Relaxed structures: Pnma MoO3(100) on R-3m CaGa2As2(10-14)

5 cells of MoO3(100) on 2 of CaGa2As2(10-14), with [001] along [1-210]; the film is strained by +2.9% and +1.9% in the plane and −2.5% along its normal. The learned potential PET-MAD placed the film on the substrate, for up to three pairs of terminations. DFT then relaxed up to 6 Å on each side of the interface, with the rest of the substrate held and the rest of the film rigid, and the same atoms of each slab alone.

The interface (32 As, 16 Ca, 32 Ga, 30 Mo and 90 O atoms), relaxed in r2SCAN+rVV10:
200
Lattice="3.9761 0 0 0 18.9646 0 0 0 56" pbc="T T F"
As 3.975 5.048 6.535
As 3.975 14.53 6.535
Ga 1.987 3.596 6.553
Ga 1.987 13.078 6.553
Ca 1.985 7.285 6.694
As 3.974 9.4 6.653
Ca 1.985 16.767 6.694
As 3.974 18.883 6.653
Ga 1.987 1.243 7.22
Ga 1.987 10.726 7.22
Ga 0.003 5.274 9.111
Ga 0.003 14.756 9.111
As 1.99 6.713 9.607
Ca 0 8.961 9.645
As 1.99 16.195 9.607
Ca 0 18.443 9.645
As 1.99 1.693 9.757
As 1.99 11.176 9.757
Ga 0.001 3.135 10.268
Ga 0.001 12.618 10.268
Ga 1.988 6.947 12.099
Ga 1.988 16.43 12.099
As 0 8.395 12.61
As 0 17.877 12.61
Ca 1.988 1.146 12.686
Ca 1.988 10.628 12.686
As 0 3.379 12.762
As 0 12.862 12.762
Ga 1.988 4.827 13.272
Ga 1.988 14.309 13.272
Ga 0 8.614 15.112
Ga 0 18.097 15.112
As 1.988 0.58 15.622
As 1.988 10.062 15.622
Ca 0 2.813 15.698
Ca 0 12.296 15.698
As 1.988 5.047 15.774
As 1.988 14.529 15.774
Ga 0 6.494 16.285
Ga 0 15.977 16.285
Ga 1.988 0.799 18.125
Ga 1.988 10.282 18.125
As 0 2.247 18.635
As 0 11.729 18.635
Ca 1.988 4.481 18.711
Ca 1.988 13.963 18.711
As 0 6.714 18.787
As 0 16.196 18.787
Ga 1.988 8.162 19.298
Ga 1.988 17.644 19.298
Ga 0 2.467 21.137
Ga 0 11.949 21.137
As 1.988 3.914 21.648
As 1.988 13.397 21.648
Ca 0 6.148 21.724
Ca 0 15.63 21.724
As 1.988 8.381 21.8
As 1.988 17.863 21.8
Ga 0 0.346 22.311
Ga 0 9.829 22.311
Ga 1.985 4.137 24.146
Ga 1.986 13.651 24.14
As 3.973 5.578 24.594
As 3.974 15.064 24.648
As 3.971 0.648 24.839
Ca 1.984 7.83 24.783
As 3.971 10.078 24.781
Ca 1.985 17.362 24.798
Ga 1.982 11.506 25.302
Ga 1.982 2.05 25.435
Ga 3.972 6.032 27.049
Ga 0.001 15.406 27.177
As 1.99 16.756 27.618
As 1.984 7.285 27.704
As 1.979 11.712 27.745
As 1.971 2.397 27.892
Ca 0.001 9.462 27.897
Ga 3.967 13.113 28.137
Ga 3.96 3.834 28.204
Ca 0.016 18.725 28.466
O 3.942 4.687 30.038
O 3.917 9.158 30.104
O 3.905 12.916 30.085
O 3.882 1.174 30.204
O 3.913 17.047 30.177
Mo 3.792 5.151 31.718
O 1.982 5.184 31.817
Mo 3.698 8.976 31.8
Mo 3.659 12.806 31.819
Mo 3.71 16.615 31.823
Mo 3.643 1.4 31.9
O 1.944 9.021 31.926
O 1.929 12.806 31.893
O 1.941 16.561 31.929
O 1.896 1.399 31.989
O 3.892 7.095 32.083
O 3.923 14.698 32.23
O 3.897 3.243 32.32
O 3.916 10.95 32.262
O 3.888 18.493 32.409
O 0.062 5.2 33.929
O 0.071 8.986 33.973
O 0.052 12.823 33.976
O 0.061 16.578 34.015
O 0.06 1.413 34.058
O 2.037 7.08 34.313
O 2.045 10.915 34.334
O 2.069 14.695 34.344
O 2.068 3.322 34.357
O 2.089 18.47 34.38
Mo 0.343 3.325 34.521
Mo 0.283 7.093 34.518
Mo 0.293 10.893 34.516
Mo 0.341 14.693 34.522
Mo 0.371 18.476 34.531
O 0.113 3.306 36.178
O 0.113 7.099 36.178
O 0.113 10.892 36.178
O 0.113 14.685 36.178
O 0.113 18.478 36.178
O 2.098 1.409 36.729
O 2.098 5.202 36.729
O 2.098 8.994 36.729
O 2.098 12.787 36.729
O 2.098 16.58 36.729
Mo 2.304 1.412 38.392
Mo 2.304 5.205 38.392
Mo 2.304 8.998 38.392
Mo 2.304 12.791 38.392
Mo 2.304 16.584 38.392
O 0.052 1.464 38.583
O 0.052 5.257 38.583
O 0.052 9.05 38.583
O 0.052 12.843 38.583
O 0.052 16.636 38.583
O 2.004 3.331 38.876
O 2.004 7.124 38.876
O 2.004 10.917 38.876
O 2.004 14.71 38.876
O 2.004 18.503 38.876
O 1.953 1.425 40.661
O 1.953 5.218 40.661
O 1.953 9.011 40.661
O 1.953 12.804 40.661
O 1.953 16.597 40.661
O 3.904 3.298 40.96
O 3.904 7.09 40.96
O 3.904 10.883 40.96
O 3.904 14.676 40.96
O 3.904 18.469 40.96
Mo 1.652 3.33 41.146
Mo 1.652 7.123 41.146
Mo 1.652 10.916 41.146
Mo 1.652 14.709 41.146
Mo 1.652 18.502 41.146
O 1.855 3.333 42.809
O 1.855 7.126 42.809
O 1.855 10.919 42.809
O 1.855 14.712 42.809
O 1.855 18.505 42.809
O 3.843 1.438 43.366
O 3.843 5.231 43.366
O 3.843 9.024 43.366
O 3.843 12.817 43.366
O 3.843 16.61 43.366
Mo 3.638 1.44 45.027
Mo 3.638 5.233 45.027
Mo 3.638 9.026 45.027
Mo 3.638 12.819 45.027
Mo 3.638 16.612 45.027
O 1.914 1.436 45.219
O 1.914 5.229 45.219
O 1.914 9.021 45.219
O 1.914 12.815 45.219
O 1.914 16.607 45.219
O 3.93 3.332 45.509
O 3.93 7.125 45.509
O 3.93 10.918 45.509
O 3.93 14.711 45.509
O 3.93 18.504 45.509
O 0.015 1.435 47.3
O 0.015 5.228 47.3
O 0.015 9.02 47.3
O 0.015 12.813 47.3
O 0.015 16.606 47.3
O 2.043 3.329 47.614
O 2.043 7.122 47.614
O 2.043 10.915 47.614
O 2.043 14.708 47.614
O 2.043 18.501 47.614
Mo 0.312 3.325 47.791
Mo 0.312 7.118 47.791
Mo 0.312 10.911 47.791
Mo 0.312 14.703 47.791
Mo 0.312 18.496 47.791
O 0.093 3.33 49.442
O 0.093 7.123 49.442
O 0.093 10.916 49.442
O 0.093 14.709 49.442
O 0.093 18.502 49.442

The strained slab of Pnma MoO3(100) alone (30 Mo and 90 O atoms), relaxed in r2SCAN+rVV10:
120
Lattice="3.9761 0 0 0 18.9646 0 0 0 33.6" pbc="T T F"
O 3.839 1.38 7.199
O 3.839 5.174 7.2
O 3.839 8.96 7.2
O 3.839 12.755 7.199
O 3.838 16.55 7.198
Mo 3.623 1.378 8.851
Mo 3.623 5.171 8.851
Mo 3.623 8.964 8.851
Mo 3.623 12.757 8.851
Mo 3.623 16.549 8.85
O 1.895 1.378 9.029
O 1.895 5.171 9.033
O 1.895 8.965 9.033
O 1.895 12.757 9.029
O 1.895 16.55 9.028
O 3.92 3.275 9.336
O 3.921 7.067 9.335
O 3.92 10.86 9.336
O 3.92 14.653 9.335
O 3.92 18.446 9.335
O 0.027 1.378 11.118
O 0.027 5.172 11.122
O 0.027 8.963 11.122
O 0.027 12.757 11.118
O 0.027 16.55 11.118
O 2.049 3.274 11.417
O 2.049 7.067 11.417
O 2.049 10.86 11.417
O 2.049 14.653 11.417
O 2.049 18.446 11.417
Mo 0.326 3.274 11.601
Mo 0.326 7.067 11.601
Mo 0.326 10.861 11.6
Mo 0.326 14.653 11.6
Mo 0.326 18.446 11.6
O 0.11 3.276 13.258
O 0.11 7.069 13.258
O 0.11 10.861 13.258
O 0.11 14.654 13.258
O 0.11 18.447 13.258
O 2.096 1.378 13.809
O 2.096 5.171 13.809
O 2.096 8.964 13.809
O 2.096 12.757 13.809
O 2.096 16.55 13.809
Mo 2.301 1.382 15.472
Mo 2.301 5.175 15.472
Mo 2.301 8.967 15.472
Mo 2.301 12.761 15.472
Mo 2.301 16.553 15.472
O 0.049 1.434 15.663
O 0.049 5.227 15.663
O 0.049 9.02 15.663
O 0.049 12.812 15.663
O 0.049 16.605 15.663
O 2.002 3.301 15.956
O 2.002 7.094 15.956
O 2.002 10.887 15.956
O 2.002 14.68 15.956
O 2.002 18.473 15.956
O 1.95 1.395 17.741
O 1.95 5.188 17.741
O 1.95 8.98 17.741
O 1.95 12.773 17.741
O 1.95 16.566 17.741
O 3.901 3.267 18.041
O 3.901 7.06 18.041
O 3.901 10.853 18.041
O 3.901 14.646 18.041
O 3.901 18.439 18.041
Mo 1.65 3.3 18.226
Mo 1.65 7.093 18.226
Mo 1.65 10.886 18.226
Mo 1.65 14.678 18.226
Mo 1.65 18.471 18.226
O 1.853 3.303 19.889
O 1.853 7.096 19.889
O 1.853 10.889 19.889
O 1.853 14.681 19.889
O 1.853 18.474 19.889
O 3.841 1.408 20.446
O 3.841 5.201 20.446
O 3.841 8.994 20.446
O 3.841 12.787 20.446
O 3.841 16.58 20.446
Mo 3.636 1.41 22.107
Mo 3.636 5.203 22.107
Mo 3.636 8.996 22.107
Mo 3.636 12.789 22.107
Mo 3.636 16.581 22.107
O 1.911 1.405 22.299
O 1.911 5.198 22.299
O 1.911 8.991 22.299
O 1.911 12.784 22.299
O 1.911 16.577 22.299
O 3.927 3.302 22.589
O 3.927 7.095 22.589
O 3.927 10.887 22.589
O 3.927 14.681 22.589
O 3.927 18.473 22.589
O 0.012 1.404 24.38
O 0.012 5.197 24.38
O 0.012 8.99 24.38
O 0.012 12.783 24.38
O 0.012 16.576 24.38
O 2.04 3.299 24.695
O 2.04 7.092 24.695
O 2.04 10.885 24.695
O 2.04 14.678 24.695
O 2.04 18.471 24.695
Mo 0.31 3.294 24.871
Mo 0.31 7.087 24.871
Mo 0.31 10.88 24.871
Mo 0.31 14.673 24.871
Mo 0.31 18.466 24.871
O 0.091 3.3 26.523
O 0.091 7.093 26.523
O 0.091 10.886 26.523
O 0.091 14.679 26.523
O 0.091 18.472 26.523
